Relaxed structures from a DFT study of Zr in place of Hf at the 180° domain wall on (110) in polar orthorhombic (Pca21) Hf0.5Zr0.5O2

They can include metastable forms and reference structures, such as a clean host or a free molecule. Learned potentials proposed many of the starting structures, and made any amorphous part.

The defect with the wall at one place (Hf35O144Zr37), relaxed in r2SCAN+rVV10:
216
Lattice="10.1258 0 0 5.0629 7.2776 0 0.0004 -2.2373 32.5797" pbc="T T T"
O 2.263 2.009 0.038
O 7.326 2.009 0.038
Zr 7.714 3.935 0.721
Zr 12.777 3.935 0.721
Zr 2.464 0.147 0.833
Zr 7.527 0.147 0.833
O 4.627 2.894 1.024
O 9.69 2.894 1.024
O 6.354 5.623 1.015
O 11.417 5.623 1.015
O 8.896 5.66 1.109
O 13.959 5.66 1.109
O 3.797 0.576 2.451
O 8.86 0.576 2.451
O 7.034 3.268 2.521
O 12.097 3.268 2.521
O 1.255 0.603 2.632
O 6.318 0.602 2.632
Hf 5.079 6.089 2.744
Hf 10.142 6.089 2.744
Hf 5.106 2.309 2.898
Hf 10.168 2.309 2.898
O 4.472 4.249 3.397
O 9.534 4.249 3.397
O 6.963 5.746 3.755
O 12.026 5.746 3.755
Zr 2.563 0.451 4.327
Zr 7.626 0.451 4.327
Zr 7.638 3.966 4.45
Zr 12.701 3.966 4.45
O 3.842 2.118 4.623
O 8.905 2.118 4.623
O 6.359 2.245 4.714
O 11.422 2.245 4.714
O 9.474 6.647 4.654
O 14.537 6.647 4.654
O 1.87 -0.153 6.139
O 6.933 -0.153 6.139
O 3.841 4.304 6.125
O 8.903 4.303 6.125
O 6.356 4.419 6.234
O 11.419 4.419 6.234
Hf 5.092 2.585 6.377
Hf 10.155 2.585 6.377
Hf 5.091 6.096 6.504
Hf 10.155 6.096 6.504
O 4.415 0.766 6.995
O 9.478 0.766 6.995
O 6.932 2.266 7.421
O 11.995 2.266 7.421
Zr 7.622 4.233 7.962
Zr 12.685 4.233 7.963
Zr 2.56 0.476 8.083
Zr 7.622 0.476 8.084
O 8.898 5.912 8.225
O 13.961 5.912 8.225
O 4.403 3.145 8.304
O 9.466 3.145 8.304
O 6.348 6.036 8.338
O 11.411 6.036 8.339
O 3.83 0.802 9.757
O 8.892 0.803 9.758
O 6.921 3.644 9.777
O 11.984 3.644 9.777
O 1.285 0.93 9.867
O 6.348 0.929 9.867
Hf 5.088 6.371 10.007
Hf 10.151 6.371 10.008
Hf 5.085 2.604 10.14
Hf 10.148 2.604 10.14
O 4.406 4.559 10.623
O 9.469 4.559 10.623
O 6.929 6.061 11.05
O 11.992 6.061 11.051
Zr 2.553 0.741 11.597
Zr 7.615 0.741 11.599
Zr 7.615 4.26 11.714
Zr 12.679 4.261 11.715
O 4.403 -0.337 11.943
O 9.465 -0.336 11.941
O 3.831 2.421 11.858
O 8.894 2.421 11.859
O 6.348 2.535 11.971
O 11.411 2.536 11.97
O 1.857 0.145 13.427
O 6.917 0.143 13.431
O 8.892 4.592 13.383
O 13.955 4.589 13.382
O 6.344 4.723 13.465
O 11.406 4.726 13.467
Hf 5.095 2.882 13.643
Hf 10.158 2.882 13.642
Hf 5.078 -0.889 13.775
Hf 10.141 -0.89 13.772
O 4.428 1.081 14.291
O 9.493 1.081 14.29
O 6.979 2.577 14.647
O 12.043 2.579 14.644
Zr 7.617 4.526 15.2
Zr 12.677 4.528 15.202
Zr 2.526 0.758 15.348
O 8.84 -1.041 15.446
Zr 7.589 0.755 15.351
O 3.782 -1.04 15.459
O 1.236 -1.015 15.637
O 4.507 3.529 15.568
O 9.569 3.528 15.566
O 6.293 -1.017 15.654
O 6.326 1.181 16.985
O 11.396 1.191 16.984
O 3.816 1.225 17.082
O 8.874 1.231 17.085
O 7.127 3.894 17.059
O 12.196 3.891 17.06
Hf 4.963 -0.577 17.257
Zr 10.039 -0.583 17.264
Hf 5.163 2.899 17.385
Hf 10.226 2.904 17.386
O 4.785 4.822 18.023
O 9.851 4.828 18.01
O 2.891 -0.857 18.143
O 7.951 -0.858 18.151
Zr 2.519 1.071 18.831
Zr 7.578 1.069 18.831
Zr 7.767 4.558 18.942
Zr 12.827 4.558 18.943
O 5.593 0.034 19.132
O 10.666 0.042 19.144
O 3.876 2.753 19.125
O 8.939 2.757 19.124
O 6.398 2.796 19.217
O 11.461 2.796 19.219
O 3.193 0.402 20.632
O 8.258 0.404 20.632
O 6.432 4.991 20.56
O 11.494 4.99 20.561
O 8.975 5.016 20.74
O 14.037 5.016 20.742
Hf 5.152 3.225 20.854
Hf 10.214 3.224 20.855
Hf 5.124 -0.553 21.008
Hf 10.187 -0.554 21.013
O 5.758 1.385 21.508
O 10.819 1.386 21.514
O 3.267 2.882 21.863
O 8.329 2.883 21.863
Zr 7.668 4.865 22.435
Zr 12.73 4.865 22.436
Zr 2.593 1.102 22.561
Zr 7.656 1.102 22.561
O 1.326 -0.746 22.735
O 6.389 -0.744 22.733
O 3.873 -0.619 22.825
O 8.935 -0.619 22.826
O 5.82 3.783 22.763
O 10.882 3.784 22.764
O 6.394 1.44 24.239
O 11.457 1.44 24.241
O 8.362 4.262 24.247
O 13.425 4.262 24.247
O 3.877 1.556 24.341
O 8.94 1.556 24.341
Hf 5.139 -0.278 24.487
Hf 10.202 -0.277 24.489
Hf 5.141 3.231 24.614
Hf 10.204 3.231 24.615
O 5.811 5.181 25.105
O 10.875 5.181 25.105
O 3.292 -0.591 25.526
O 8.355 -0.591 25.527
Zr 2.612 1.368 26.074
Zr 7.675 1.368 26.074
Zr 7.674 4.886 26.189
Zr 12.737 4.886 26.189
O 6.397 3.048 26.336
O 11.46 3.048 26.337
O 5.823 0.29 26.419
O 10.886 0.29 26.42
O 3.882 3.161 26.442
O 8.945 3.161 26.442
O 3.31 0.768 27.907
O 8.373 0.768 27.907
O 6.402 5.22 27.858
O 11.465 5.22 27.858
O 8.949 5.351 27.94
O 14.012 5.351 27.94
Hf 5.135 3.509 28.117
Hf 10.198 3.509 28.117
Hf 5.151 -0.263 28.252
Hf 10.214 -0.263 28.253
O 5.8 1.707 28.766
O 10.862 1.707 28.767
O 8.313 3.205 29.118
O 13.376 3.205 29.118
Zr 7.678 5.154 29.674
Zr 12.741 5.154 29.675
Zr 2.644 1.383 29.825
Zr 7.707 1.383 29.825
O 1.387 -0.412 29.933
O 6.45 -0.412 29.933
O 5.723 4.156 30.038
O 10.786 4.155 30.038
O 3.937 -0.391 30.128
O 9 -0.391 30.128
O 3.906 1.809 31.457
O 8.969 1.809 31.457
O 8.157 4.514 31.532
O 13.22 4.514 31.532
O 6.417 1.855 31.556
O 11.48 1.855 31.556
Hf 5.268 0.052 31.731
Hf 10.332 0.052 31.731
Hf 5.068 3.531 31.858
Hf 10.13 3.532 31.858
O 0.373 -1.822 32.482
O 5.436 -1.822 32.481

The defect with the wall at one place (Hf35O144Zr37), relaxed in r2SCAN+rVV10:
216
Lattice="10.1258 0 0 5.0629 7.2776 0 0.0004 -2.2373 32.5797" pbc="T T T"
O 2.264 2.009 0.036
O 7.324 2.01 0.037
Zr 7.713 3.935 0.721
Zr 12.777 3.935 0.721
Zr 2.464 0.147 0.832
Zr 7.526 0.148 0.832
O 4.628 2.896 1.024
O 9.69 2.895 1.023
O 6.354 5.624 1.015
O 11.417 5.624 1.015
O 8.895 5.66 1.109
O 13.958 5.66 1.109
O 3.797 0.576 2.451
O 8.86 0.576 2.45
O 7.035 3.268 2.52
O 12.098 3.268 2.52
O 1.255 0.603 2.632
O 6.318 0.603 2.632
Hf 5.079 6.089 2.744
Hf 10.142 6.089 2.744
Hf 5.106 2.31 2.897
Hf 10.169 2.31 2.897
O 4.472 4.249 3.397
O 9.535 4.249 3.397
O 6.963 5.747 3.755
O 12.026 5.746 3.755
Zr 2.563 0.452 4.327
Zr 7.626 0.452 4.327
Zr 7.639 3.966 4.45
Zr 12.702 3.966 4.451
O 3.842 2.119 4.622
O 8.905 2.118 4.622
O 6.359 2.246 4.714
O 11.422 2.246 4.714
O 9.474 6.647 4.654
O 14.537 6.647 4.654
O 1.87 -0.151 6.139
O 6.933 -0.151 6.139
O 3.841 4.303 6.125
O 8.904 4.303 6.125
O 6.357 4.42 6.235
O 11.42 4.42 6.235
Hf 5.093 2.586 6.377
Hf 10.155 2.586 6.377
Hf 5.093 6.097 6.504
Hf 10.156 6.097 6.504
O 4.416 0.766 6.994
O 9.479 0.766 6.994
O 6.932 2.267 7.423
O 11.996 2.267 7.423
Zr 7.623 4.233 7.964
Zr 12.686 4.234 7.964
Zr 2.562 0.477 8.084
Zr 7.624 0.477 8.084
O 8.899 5.912 8.225
O 13.962 5.912 8.225
O 4.405 3.146 8.305
O 9.468 3.146 8.305
O 6.351 6.037 8.339
O 11.413 6.037 8.339
O 3.834 0.803 9.754
O 8.896 0.804 9.754
O 6.923 3.644 9.781
O 11.986 3.644 9.78
O 1.287 0.929 9.871
O 6.35 0.93 9.872
Hf 5.088 6.371 10.007
Hf 10.151 6.371 10.008
Hf 5.088 2.607 10.14
Hf 10.151 2.606 10.141
O 4.403 4.559 10.624
O 9.465 4.559 10.624
O 6.922 6.055 11.057
O 11.986 6.056 11.056
Zr 2.556 0.743 11.598
Zr 7.618 0.743 11.598
Zr 7.618 4.265 11.721
Zr 12.681 4.265 11.721
O 4.399 -0.345 11.939
O 9.461 -0.345 11.937
O 3.832 2.423 11.858
O 8.894 2.423 11.859
O 6.347 2.547 11.979
O 11.41 2.548 11.979
O 1.856 0.158 13.411
O 6.917 0.156 13.413
O 8.89 4.59 13.395
O 13.954 4.587 13.393
O 6.346 4.717 13.504
O 11.408 4.719 13.504
Hf 5.086 2.882 13.645
Hf 10.149 2.881 13.644
Hf 5.082 -0.885 13.776
Hf 10.147 -0.885 13.772
O 4.403 1.07 14.26
O 9.466 1.07 14.258
O 6.927 2.572 14.691
O 11.989 2.571 14.688
Zr 7.615 4.529 15.236
Zr 12.675 4.527 15.235
Zr 2.553 0.772 15.352
Zr 7.614 0.771 15.35
O 8.894 6.209 15.496
O 13.95 6.208 15.481
O 1.289 -0.953 15.598
O 6.346 -0.955 15.608
O 4.401 3.452 15.583
O 9.466 3.453 15.581
O 3.83 1.1 17.02
O 8.887 1.111 17.02
O 6.343 1.234 17.105
O 11.412 1.242 17.105
O 6.913 3.934 17.07
O 11.982 3.931 17.07
Hf 5.096 -0.61 17.281
Zr 10.152 -0.616 17.281
Hf 5.077 2.892 17.414
Hf 10.141 2.898 17.414
O 4.424 4.859 17.938
O 9.494 4.867 17.93
O 1.933 -0.911 18.288
O 6.985 -0.913 18.283
Zr 2.554 1.037 18.84
Zr 7.614 1.039 18.841
Zr 7.588 4.541 18.991
Zr 12.646 4.54 18.992
O 3.78 2.745 19.098
O 8.843 2.749 19.097
O 4.514 0.041 19.203
O 9.568 0.044 19.211
O 6.293 2.769 19.291
O 11.355 2.77 19.293
O 6.326 4.97 20.621
O 11.388 4.97 20.624
O 2.074 0.4 20.698
O 7.136 0.399 20.698
O 8.878 5.017 20.721
O 13.94 5.017 20.721
Hf 4.963 3.213 20.897
Hf 10.027 3.212 20.898
Hf 5.165 -0.584 21.023
Hf 10.228 -0.585 21.026
O 4.796 1.339 21.648
O 9.859 1.339 21.65
O 7.971 2.933 21.782
O 13.035 2.934 21.783
Zr 7.581 4.86 22.465
Zr 12.643 4.86 22.466
Zr 2.707 1.072 22.577
Zr 7.769 1.071 22.578
O 3.879 -0.73 22.76
O 8.941 -0.731 22.761
O 5.607 3.817 22.768
O 10.67 3.816 22.769
O 1.337 -0.692 22.855
O 6.399 -0.692 22.855
O 6.44 1.5 24.201
O 11.503 1.5 24.201
O 8.263 4.193 24.262
O 13.326 4.193 24.262
O 3.917 1.528 24.374
O 8.98 1.528 24.374
Hf 5.154 -0.264 24.49
Hf 10.218 -0.264 24.491
Hf 5.131 3.232 24.643
Hf 10.194 3.232 24.643
O 5.758 5.174 25.142
O 10.821 5.174 25.142
O 3.264 -0.601 25.494
O 8.327 -0.601 25.495
Zr 2.611 1.374 26.072
Zr 7.674 1.374 26.072
Zr 7.662 4.886 26.19
Zr 12.725 4.886 26.19
O 5.82 0.301 26.404
O 10.883 0.301 26.404
O 6.393 3.042 26.369
O 11.456 3.042 26.369
O 3.876 3.159 26.452
O 8.939 3.159 26.452
O 3.303 0.761 27.9
O 8.366 0.762 27.901
O 6.397 5.231 27.863
O 11.46 5.23 27.863
O 8.945 5.352 27.938
O 14.008 5.352 27.938
Hf 5.133 3.512 28.12
Hf 10.196 3.512 28.12
Hf 5.15 -0.261 28.251
Hf 10.213 -0.261 28.251
O 5.789 1.703 28.771
O 10.852 1.703 28.771
O 8.306 3.204 29.119
O 13.369 3.205 29.119
Zr 7.677 5.156 29.674
Zr 12.74 5.156 29.674
Zr 2.641 1.384 29.823
Zr 7.704 1.384 29.824
O 1.386 -0.412 29.934
O 6.449 -0.412 29.934
O 5.721 4.156 30.039
O 10.784 4.156 30.039
O 3.938 -0.39 30.122
O 9.001 -0.39 30.122
O 3.905 1.809 31.456
O 8.968 1.808 31.456
O 8.157 4.516 31.531
O 13.221 4.517 31.531
O 6.417 1.856 31.555
O 11.48 1.856 31.556
Hf 5.267 0.053 31.73
Hf 10.332 0.053 31.73
Hf 5.066 3.532 31.858
Hf 10.129 3.532 31.858
O 0.373 -1.821 32.481
O 5.434 -1.821 32.481
